Relaxed structures from a DFT study of the aqueous cleavage of the Si-N bond of SiF3-N(SiH3)2 (a cluster model of silicon nitride) by two HF; 3 further explicit waters, its parts already together

They can include metastable forms and fragments. Learned potentials proposed many of the starting structures.

The reactants' complex (5 F, 14 H, 1 N, 3 O and 3 Si atoms, singlet), relaxed in B3LYP-D4 in a continuum of water:
26
pbc="F F F"
F -2.144 -1.093 1.125
Si -1.323 0.262 1.231
F -2.267 1.269 2.038
F -1.274 0.904 -0.224
N 0.16 0.105 2
Si 1.002 1.549 2.59
Si 0.988 -1.425 2.332
F -1.768 0.287 -3.637
F 0.153 -1.639 -0.603
O -1.93 -1.698 -2.268
O 1.785 -0.11 -1.389
O 0.566 1.59 -3.009
H 0.479 2.716 1.843
H 0.777 1.731 4.042
H 2.449 1.362 2.333
H 0.033 -2.546 2.24
H 2.139 -1.615 1.425
H 1.508 -1.312 3.718
H -1.854 -0.544 -3.049
H 0.891 -0.949 -0.952
H -1.177 -1.707 -1.627
H -2.736 -1.689 -1.726
H 2.166 0.379 -0.642
H 1.339 0.574 -1.977
H 0.334 2.423 -2.57
H -0.293 1.178 -3.245

The products' complex (5 F, 14 H, 1 N, 3 O and 3 Si atoms, singlet), relaxed in B3LYP-D4 in a continuum of water:
26
pbc="F F F"
F -0.946 1.832 -0.754
Si -2.045 1.45 0.498
F -1.764 2.89 1.291
F -0.754 0.67 1.305
N 1.276 0.205 -0.834
Si 2.242 0.609 0.674
Si 2.153 0.159 -2.436
F -3.312 2.065 -0.409
F -3.111 0.875 1.662
O -0.389 -1.986 -0.302
O -2.325 -0.2 -0.461
O -0.635 -1.862 2.377
H 3.655 0.47 0.26
H 1.918 2.001 1.023
H 1.886 -0.374 1.708
H 3.101 -0.967 -2.343
H 2.835 1.461 -2.559
H 1.119 -0.045 -3.467
H 0.168 -1.966 2.909
H -3.168 -0.634 -0.252
H -0.451 -2.836 -0.765
H 0.48 0.883 -0.889
H 0.779 -0.712 -0.685
H -0.701 -0.9 2.205
H -0.397 -2.175 0.672
H -1.615 -0.913 -0.426

An intermediate (5 F, 14 H, 1 N, 3 O and 3 Si atoms, singlet), relaxed in B3LYP-D4 in a continuum of water:
26
pbc="F F F"
F -1.462 0.808 3.123
Si -0.79 0.796 1.636
F -1.304 2.386 1.39
F 0.781 1.326 1.544
N -1.606 0.207 0.228
Si -2.564 1.326 -0.724
Si -1.44 -1.472 -0.247
F 3.238 -1.372 -0.207
F -0.156 -0.771 1.995
O 2.334 0.969 -0.61
O 2.158 -2.091 1.777
O 0.872 1.067 -2.66
H -3.65 1.96 0.06
H -3.196 0.55 -1.818
H -1.734 2.383 -1.356
H -0.033 -1.84 -0.53
H -1.994 -2.409 0.76
H -2.208 -1.657 -1.502
H 2.707 0.035 -0.496
H 1.303 -1.606 1.87
H 1.707 0.991 -1.448
H 1.786 1.158 0.19
H 1.927 -3.034 1.736
H 2.749 -1.721 0.677
H 0.373 0.248 -2.812
H 0.199 1.764 -2.576

An intermediate (5 F, 14 H, 1 N, 3 O and 3 Si atoms, singlet), relaxed in B3LYP-D4 in a continuum of water:
26
pbc="F F F"
F -0.805 1.835 -0.621
Si -0.703 0.204 -0.961
F -2.344 -0.026 -0.608
F -0.988 0.434 -2.589
N 1.241 0.456 -1.319
Si 2.231 1.155 0.036
Si 2.029 -1.006 -2.062
F -0.47 -1.447 -1.152
F -1.502 1.437 2.626
O -0.247 -0.044 0.816
O -3.545 1.371 1.36
O 0.037 -2.379 1.867
H 1.474 2.176 0.776
H 2.662 0.029 0.887
H 3.411 1.769 -0.615
H 1.286 -1.407 -3.268
H 3.393 -0.563 -2.439
H 2.127 -2.06 -1.038
H -0.655 -3.008 1.605
H -0.656 0.541 1.504
H 1.236 1.173 -2.059
H -4.242 0.846 1.787
H -3.257 0.85 0.575
H -2.413 1.428 2.14
H -0.164 -0.986 1.194
H 0.866 -2.778 1.555

An intermediate (5 F, 14 H, 1 N, 3 O and 3 Si atoms, singlet), relaxed in B3LYP-D4 in a continuum of water:
26
pbc="F F F"
F 2.087 1.288 -2.331
Si 0.893 1.286 -1.189
F 0.115 0.065 -1.912
F 0.496 2.826 -1.517
N -0.517 1.29 0.163
Si -2.094 1.978 -0.427
Si -0.027 1.983 1.774
F -0.879 -3.103 -1.337
F 1.958 0.973 0.001
O 1.529 -2.951 -1.255
O -1.036 -1.412 0.829
O 1.697 -1.793 1.151
H -2.067 3.425 -0.141
H -3.159 1.304 0.343
H -2.214 1.703 -1.87
H -1.284 2.347 2.465
H 0.699 0.941 2.521
H 0.79 3.183 1.516
H 0.147 -3.072 -1.331
H 0.728 -1.622 1.198
H -0.714 0.277 0.36
H 1.708 -2.544 -0.359
H -1.16 -2.029 0.076
H -1.742 -1.61 1.463
H 2.095 -0.913 1.056
H 1.955 -3.823 -1.246
